Relaxed structures: amorphous W76P24

A learned potential made each cell by melting and quenching, and DFT then relaxed it at 0 K.

A cell of the glass, with its volume free (24 P and 76 W atoms), relaxed in r2SCAN:
100
Lattice="11.5429 0 0 0 11.5429 0 0 0 11.5429" pbc="T T T"
P 4.191 7.104 0.003
W 11.402 4.416 0.135
W 6.024 5.275 0.116
W 5.373 0.798 0.535
P 0.527 2.059 0.495
W 9.046 6.575 0.66
W 4.235 9.665 0.797
W 8.873 9.652 0.795
W 2.881 5.08 0.949
P 0.026 6.653 0.894
W 6.564 7.887 0.861
W 2.505 0.682 0.954
W 1.982 8.111 1.086
P 6.59 10.379 1.273
W 9.727 2.384 1.545
W 6.656 2.778 1.678
W 0.416 10.353 1.791
P 9.794 0.039 1.863
P 4.971 4.507 2.226
W 1.047 3.378 2.398
W 4.438 6.911 2.414
W 10.223 5.162 2.523
W 3.617 2.631 2.596
W 10.569 8.181 2.618
P 8.161 7.751 2.721
P 2.915 10.208 2.652
W 7.558 0.292 2.853
W 7.241 5.309 2.852
W 4.716 0.281 3.025
W 1.677 6.353 3.094
W 5.732 9.349 3.341
P 11.066 1.928 3.594
W 1.709 0.574 3.697
W 8.684 3.31 3.819
W 1.313 9.09 3.928
W 10.53 11.047 4.092
W 6.102 2.525 4.293
P 11.106 6.608 4.417
P 2.351 3.59 4.531
W 8.284 9.579 4.478
W 6.667 7.12 4.643
W 4.32 5.105 4.704
W 11.486 4.152 4.768
W 3.769 7.782 4.757
W 3.651 10.495 5.226
W 3.673 1.633 5.35
W 6.406 11.54 5.402
W 10.888 8.74 5.641
W 6.987 4.784 5.721
P 5.639 9.053 5.769
W 10.279 1.834 5.865
W 1.631 6.709 5.862
P 8.734 7.753 5.996
W 0.692 11.148 6.01
P 9.351 4.208 6.053
P 2.019 9.1 6.317
W 7.707 2.264 6.493
P 5.23 3.319 6.472
W 8.952 11.172 6.575
W 1.479 2.319 6.777
P 0.91 4.645 6.885
W 10.596 6.168 6.957
W 3.287 4.628 7.11
W 5.125 6.877 7.093
P 4.645 0.417 7.167
W 7.77 6.424 7.647
W 7.355 9.295 7.62
W 4.842 9.73 7.932
P 2.789 6.817 8.129
W 9.886 8.696 8.114
W 2.327 11.091 8.095
W 11.219 0.953 8.211
W 3.799 2.29 8.338
W 0.885 8.221 8.288
P 8.824 1.471 8.425
W 6.609 0.5 8.542
W 8.929 4.056 8.451
W 6.041 4.106 8.637
W 0.114 4.039 8.974
P 11.527 10.322 9.104
W 9.042 10.783 9.55
W 10.347 6.303 9.611
W 5.95 7.223 9.643
W 3.91 5.353 9.652
W 3.551 8.519 9.732
W 1.665 1.652 9.883
P 7.831 5.735 9.968
W 3.968 0.021 10.051
W 8.306 8.181 10.124
W 10.105 2.38 10.218
W 6.308 10.046 10.331
P 2.045 4.006 10.43
W 1.426 6.523 10.362
P 6.505 2.508 10.452
W 1.752 10.149 10.748
W 4.185 2.944 11.079
W 10.978 8.637 11.061
W 10.971 0.072 11.282
W 8.04 0.93 11.411
W 8.426 4.015 11.462

A cell of the glass, with its volume free (24 P and 76 W atoms), relaxed in r2SCAN:
100
Lattice="11.5468 0 0 0 11.5468 0 0 0 11.5468" pbc="T T T"
W 0.14 1.271 0.103
W 9.736 5.477 0.101
W 2.243 3.21 0.247
P 5.69 8.754 0.377
W 3.611 7.286 0.453
W 1.801 9.834 0.534
W 5.897 11.201 0.505
W 8.314 8.343 0.673
P 10.795 9.843 0.702
W 8.898 11.288 0.888
W 5.054 2.267 0.995
W 9.501 2.435 1.07
P 11.5 4.004 1.106
P 1.243 7.58 1.18
W 2.615 0.76 1.446
W 7.368 3.863 1.43
W 4.559 4.876 1.662
P 8.123 6.228 1.825
W 10.547 7.218 2.198
W 4.123 9.464 2.217
W 7.213 1.258 2.276
W 5.918 7.27 2.403
W 0.132 11.47 2.388
W 1.859 5.424 2.476
W 6.968 9.927 2.612
W 0.383 2.511 2.919
W 9.826 4.749 2.862
W 3.197 2.932 2.972
P 3.583 7.186 2.978
W 9.822 9.513 2.959
P 2.235 10.564 3.127
W 4.65 0.282 3.237
W 1.056 8.431 3.436
W 9.361 0.441 3.688
W 6.967 5.085 3.759
W 5.775 2.689 3.952
W 8.048 7.509 4.079
W 8.556 2.85 4.246
W 4.321 5.231 4.24
W 2.142 0.972 4.562
W 11.372 6.137 4.717
P 10.829 3.733 4.777
P 8.22 9.886 4.783
W 5.718 9.351 4.941
W 6.916 0.378 5.007
W 0.242 10.544 4.967
W 1.713 3.987 5.089
W 2.398 6.756 5.076
W 2.985 9.624 5.266
W 10.221 8.344 5.407
P 3.94 3.141 5.471
W 9.008 5.392 5.716
W 11.408 1.579 5.827
W 4.383 0.252 6.007
P 6.883 4.095 6.006
W 6.264 6.51 6.001
P 8.995 0.995 6.177
P 4.219 7.709 6.355
W 0.887 8.314 6.78
W 8.084 8.954 7.01
W 5.597 2.386 7.129
P 1.424 5.847 7.078
W 2.575 2.225 7.249
W 11.279 4.1 7.158
W 3.829 5.033 7.298
P 5.887 10.126 7.321
W 10.414 10.759 7.379
W 1.615 11.307 7.36
W 8.33 2.918 7.603
W 7.592 0.137 7.937
W 3.499 9.509 7.949
P 10.278 8.299 7.992
P 10.608 2.092 8.088
P 9.206 5.174 8.101
P 6.951 7.175 8.151
W 6.229 4.803 8.477
W 4.584 0.333 8.6
W 4.717 7.156 8.875
W 1.866 4.083 8.984
W 11.277 6.112 9.02
W 2.155 6.955 9.199
W 0.887 9.404 9.287
W 4.22 2.831 9.526
P 11.428 11.522 9.51
W 8.76 7.111 9.619
W 6.703 9.084 9.72
W 2.013 1.045 9.795
W 9.381 1.268 9.893
W 6.642 1.888 9.967
W 9.471 9.781 9.959
W 11.156 3.428 10.182
W 8.339 3.951 10.184
P 3.122 8.992 10.257
P 7.541 11.248 10.391
W 3.925 5.199 10.479
P 4.032 0.678 10.948
P 5.977 4.017 10.994
W 11.132 7.861 10.991
W 1.195 5.612 11.318
W 6.488 6.413 11.28

A cell of the glass, with its volume free (24 P and 76 W atoms), relaxed in r2SCAN:
100
Lattice="11.5401 0 0 0 11.5401 0 0 0 11.5401" pbc="T T T"
W 3.301 4.993 0.056
P 1.851 2.348 0.196
P 0.85 9.009 0.237
W 8.845 1.84 0.588
W 10.419 10.626 0.623
W 9.683 5.285 0.716
W 5.763 2.928 0.84
P 7.347 4.995 0.9
P 8.018 11.018 1.054
W 10.291 7.891 1.245
W 3.847 10.396 1.286
W 1.402 6.88 1.37
W 7.422 7.38 1.506
W 0.193 1.245 1.667
P 5.256 0.67 1.777
P 10.421 3.228 2.034
W 4.278 7.483 2.028
P 3.748 3.923 2.066
W 1.243 4.06 2.066
W 6.233 9.662 2.123
W 3.044 1.627 2.276
W 5.74 5.139 2.607
W 7.953 3.303 2.65
P 2.387 8.806 2.73
W 8.887 9.565 2.947
P 10.922 10.956 3.048
W 7.347 0.698 3.12
W 1.857 11.047 3.216
P 0.138 6.116 3.251
W 9.332 6.844 3.552
W 9.815 1.412 3.703
W 5.432 2.389 3.688
W 11.511 8.687 3.774
W 0.94 2.258 4.092
W 10.267 4.327 4.134
W 6.663 7.502 4.104
P 7.69 5.114 4.162
P 4.424 6.174 4.228
W 2.265 6.907 4.207
W 4.38 9.446 4.326
W 3.306 3.837 4.375
P 6.902 10.147 4.402
W 3.253 0.529 5.175
W 0.273 0.107 5.402
W 7.941 2.817 5.353
W 1.108 4.658 5.482
W 8.831 8.56 5.614
W 2.014 9.289 5.572
W 8.817 11.313 5.57
W 5.778 4.74 5.67
W 11.225 6.965 5.745
W 5.974 0.479 5.854
P 4.536 2.482 6.03
W 10.511 2.48 6.17
W 8.644 5.836 6.275
W 4.529 7.379 6.306
W 6.368 9.298 6.548
W 1.937 2.361 6.615
P 2.354 6.486 6.608
W 11.055 9.619 6.714
P 10.763 4.787 6.966
W 3.938 10.153 7.167
W 3.593 4.379 7.337
P 7.802 0.589 7.613
P 8.072 4.092 7.669
P 7.61 7.465 7.735
W 6.26 2.611 7.752
W 10.248 0.241 7.892
W 1.606 11.405 7.923
W 10.323 7.54 8.079
W 1.759 8.338 8.107
P 0.243 2.054 8.213
W 6.145 5.583 8.196
W 4.023 1.211 8.322
W 8.553 9.611 8.344
W 1.073 5.553 8.409
W 6.041 10.973 8.76
W 8.963 2.303 8.99
W 5.133 8.092 8.97
W 9.823 5.193 9.183
P 3.878 5.83 9.212
W 2.197 2.838 9.427
W 0.04 9.881 9.556
W 4.774 3.614 9.857
W 3.377 10.05 9.882
W 6.62 1.563 10.222
W 7.446 4.209 10.243
W 8.052 7.126 10.2
W 8.78 11.382 10.258
W 11.329 1.285 10.424
W 11.378 7.122 10.473
W 2.553 7.275 10.472
P 9.49 8.972 10.616
P 10.181 3.411 10.742
W 0.729 4.638 10.851
W 6.702 9.483 10.851
W 4.022 1.015 11.014
W 5.616 6.274 11.142
P 4.529 8.532 11.422
W 1.657 11.277 11.517

A cell of the glass, with its volume free (24 P and 76 W atoms), relaxed in r2SCAN:
100
Lattice="11.5546 0 0 0 11.5546 0 0 0 11.5546" pbc="T T T"
W 7.442 1.827 0.533
W 7.866 4.57 0.519
W 8.832 7.047 0.489
W 10.152 0.833 0.6
W 10.925 3.536 0.555
W 4.448 2.552 0.659
P 0.96 5.39 0.907
W 1.434 1.665 0.97
W 3.582 5.453 0.953
W 9.718 9.656 1.197
P 7.62 10.945 1.24
W 6.201 6.732 1.524
P 0.298 8.548 1.49
W 2.624 9.082 1.514
W 3.417 11.533 1.454
P 9.864 5.263 1.725
P 5.651 4.412 1.893
W 5.499 9.559 1.886
W 0.266 10.975 2.43
W 5.993 0.815 2.528
W 1.978 3.747 2.542
P 4.05 7.574 2.595
W 8.518 2.923 2.79
W 1.641 6.652 2.799
W 7.907 8.438 2.812
W 11.162 1.934 2.947
P 3.872 2.212 2.995
W 10.429 7.236 2.979
W 9.013 0.262 3.083
W 7.909 5.631 3.211
W 4.158 5.447 3.719
W 10.749 4.526 3.806
W 2.083 0.937 3.894
W 4 10.191 3.868
W 1.397 9.271 3.957
W 5.88 3.469 4.168
W 9.841 9.409 4.238
W 5.813 7.717 4.356
W 6.661 10.442 4.414
P 0.892 3.013 4.736
W 4.708 1.096 4.999
W 7.388 1.539 4.976
P 2.145 5.682 5.123
W 11.486 11.334 5.221
P 6.411 5.573 5.341
W 0.121 7.068 5.274
W 3.126 7.848 5.313
W 10.107 2.03 5.427
W 3.169 3.503 5.517
W 8.821 6.841 5.533
W 8.325 4.002 5.609
W 8.831 11.182 5.867
P 10.545 5.048 6.121
P 4.965 9.399 6.136
W 2.824 10.874 6.087
P 1.039 9.208 6.496
W 7.404 8.851 6.551
W 1.032 1.779 6.828
W 5.829 3.063 6.916
W 10.282 9.081 6.915
W 6.08 11.427 7.04
W 5.283 7.156 7.214
P 4.206 4.939 7.342
W 3.871 1.494 7.6
W 8.141 1.554 7.705
W 10.423 3.365 7.802
W 1.751 4.677 7.81
W 3.039 8.702 7.841
P 7.844 6.77 7.914
W 10.521 0.344 8.002
W 10.654 6.561 7.961
P 7.999 3.948 8.089
P 8.358 10.425 8.118
W 1.796 11.305 8.55
P 1.495 6.954 8.676
P 2.117 2.573 8.785
P 4.588 11.173 8.955
W 0.318 9.052 9.07
W 5.746 9.053 9.142
W 4.264 3.746 9.45
W 3.715 6.492 9.383
W 8.798 8.361 9.365
W 6.088 1.554 9.483
P 11.429 4.209 9.744
W 9.222 5.295 9.784
W 0.234 1.667 10.018
W 9.122 2.481 10.092
W 6.588 6.441 10.135
P 10.576 10.818 10.159
W 3.173 9.7 10.303
W 8.255 11.28 10.32
W 3.142 1.073 10.444
P 10.717 7.255 10.515
P 6.201 3.623 10.721
W 2.045 3.911 10.897
W 1.584 7.344 11.185
W 5.565 11.288 11.304
W 7.175 8.938 11.437
W 1.016 10.705 11.428
W 4.574 7.835 11.467

A cell of the glass, with its volume free (24 P and 76 W atoms), relaxed in r2SCAN:
100
Lattice="11.5336 0 0 0 11.5336 0 0 0 11.5336" pbc="T T T"
W 6.893 3.429 0.011
W 3.328 1.471 0.22
W 7.52 6.101 0.607
P 4.448 3.585 0.673
P 10.447 7.419 0.804
W 10.87 9.885 0.804
W 0.591 5.401 0.856
P 1.932 9.527 0.856
P 7.869 1.307 1.062
W 8.302 8.481 1.306
W 4.413 10.743 1.318
W 3.167 5.759 1.412
W 1.237 0.2 1.589
P 10.664 3.415 1.576
W 5.511 7.986 1.967
W 10.096 0.961 2.09
W 5.594 1.979 2.122
W 1.475 3.127 2.106
W 5.689 4.981 2.201
W 6.863 10.766 2.166
W 8.324 3.61 2.279
W 0.87 7.839 2.321
P 9.312 10.245 2.608
W 9.816 6.136 2.713
W 3.16 1.037 3.114
W 2.788 9.589 3.137
W 3.707 3.867 3.447
W 1.114 5.501 3.58
W 7.187 6.393 3.625
P 0.559 1.151 3.732
W 3.788 6.993 3.735
W 11.492 10.282 3.799
P 6.471 0.697 4.022
P 8.873 2.028 4.004
W 10.791 3.558 4.011
P 10.564 8.026 3.967
W 7.875 8.796 4.054
W 5.178 10.157 4.272
W 6.727 3.195 4.475
P 8.777 4.705 4.495
W 8.785 11.317 4.769
W 1.74 2.735 5.063
W 1.242 7.907 5.221
W 2.341 11.117 5.24
W 4.49 1.846 5.283
P 2.683 5.133 5.327
W 5.053 5.038 5.402
P 3.479 8.818 5.446
W 10.206 6.327 5.625
W 5.764 7.559 5.781
W 11.259 0.388 5.973
W 9.981 9.206 6.14
W 8.862 2.319 6.356
P 11.21 2.866 6.368
W 7.023 9.768 6.428
W 6.612 0.747 6.463
W 7.692 5.321 6.471
P 8.169 7.63 6.58
W 0.729 5.126 6.691
P 0.667 9.636 6.782
P 2.717 1.557 6.852
W 3.248 6.892 6.97
W 4.434 10.353 7.11
W 6.174 3.285 7.221
W 3.427 3.871 7.426
W 8.981 11.504 7.685
P 9.813 5.524 8.036
W 0.092 7.41 7.953
W 1.865 11.232 7.985
W 5.43 5.779 8.158
W 4.651 1.187 8.388
P 11.263 0.695 8.527
W 8.303 8.982 8.58
W 10.436 3.121 8.701
P 1.315 3.842 8.699
W 5.256 8.4 8.76
W 2.331 8.842 8.812
P 6.524 10.883 8.838
W 7.485 1.796 9.002
W 10.882 9.684 9.132
W 7.743 4.684 9.255
W 2.283 1.837 9.381
W 2.833 6.439 9.64
W 4.978 3.439 9.724
P 7.055 7.023 9.689
W 0.163 5.48 9.809
W 3.93 10.73 9.987
W 9.433 7.134 10.183
W 9.867 0.459 10.548
P 9.036 2.653 10.581
W 1.175 11.159 10.617
W 0.836 7.928 10.836
P 8.871 9.778 10.844
W 2.503 4.103 10.886
W 5.17 5.913 10.952
W 6.06 0.639 11.059
W 6.375 9.421 11.09
W 0.282 2.246 11.298
W 3.764 8.377 11.343
W 9.676 4.697 11.402

A cell of the glass, with its volume free (24 P and 76 W atoms), relaxed in r2SCAN:
100
Lattice="11.5368 0 0 0 11.5368 0 0 0 11.5368" pbc="T T T"
W 4.303 5.255 0.041
W 7.086 4.359 0.085
W 4.734 9.348 0.33
W 0.372 1.176 0.462
W 4.591 2.501 0.606
W 3.153 0.012 0.672
P 2.138 5.624 0.821
W 6.327 6.881 0.758
W 0.218 4.265 0.93
W 0.5 7.444 1
W 8.104 9.082 1.016
P 2.238 2.428 1.105
W 9.351 6.084 1.091
W 9.451 2.769 1.324
P 2.023 9.477 1.341
W 10.884 10.127 1.426
W 5.733 11.468 1.543
W 3.411 7.497 1.65
W 8.572 0.264 1.703
P 5.698 4.511 2.007
P 10.748 0.901 2.596
W 6.79 2.195 2.563
W 3.387 4.493 2.782
P 10.399 4.593 2.841
P 7.728 6.805 2.757
W 10.021 8.016 2.775
W 5.794 8.531 2.761
W 1.422 11.446 2.792
W 3.578 1.753 3.048
W 0.791 2.741 3.196
W 8.031 4.437 3.346
W 1.246 5.766 3.26
W 3.862 10.323 3.314
W 1.159 8.667 3.495
W 7.092 10.893 3.853
W 9.891 10.682 4.079
W 9.606 2.288 4.213
W 3.716 7.494 4.158
W 5.397 3.701 4.28
W 7.985 8.544 4.356
P 11.269 6.997 4.673
W 5.203 0.746 4.806
W 6.312 6.402 4.903
P 0.695 10.678 4.924
W 10.839 4.595 5.184
W 2.279 0.898 5.252
P 3.851 5.41 5.256
W 2.208 3.66 5.414
P 0.14 2.371 5.596
W 7.994 1.051 5.743
W 5.538 9.237 5.664
W 9.253 6.837 5.836
W 2.639 9.341 5.752
W 7.837 4.261 6.016
P 6.03 2.45 6.147
W 1.658 6.532 6.111
W 11.317 8.877 6.181
W 8.602 9.871 6.409
W 10.833 0.309 6.483
P 4.052 10.988 6.588
W 4.206 7.222 7.014
W 5.173 4.558 7.136
W 6.923 7.133 7.229
W 9.765 2.75 7.316
W 4.154 1.641 7.507
W 6.31 11.096 7.495
P 9.695 5.162 7.584
W 1.197 2.126 7.812
W 1.803 11.102 7.792
W 0.586 4.587 7.87
P 8.796 0.177 8.039
P 9.158 8.071 7.975
P 2.999 3.713 8.084
W 1.998 8.589 8.222
W 6.925 2.086 8.262
W 11.272 7.096 8.282
W 10.748 10.04 8.554
W 5.036 9.082 8.719
W 7.585 4.551 8.884
W 2.751 5.975 8.978
W 7.971 9.658 9.358
P 0.258 0.573 9.495
P 8.94 1.948 9.527
W 5.597 6.145 9.464
W 4.953 3.359 9.693
P 3.325 10.265 9.84
W 2.763 1.24 9.946
W 5.283 0.345 10.005
W 8.53 6.717 10.011
W 11.035 2.851 10.066
P 1.268 7.608 10.228
W 11.303 5.732 10.428
P 6.411 8.216 10.385
W 2.099 3.761 10.527
W 1.015 10.153 10.741
W 9.661 11.515 10.721
P 9.339 4.359 10.79
W 10.22 8.559 10.869
W 7.174 1.84 11.174
P 7.272 10.978 11.22
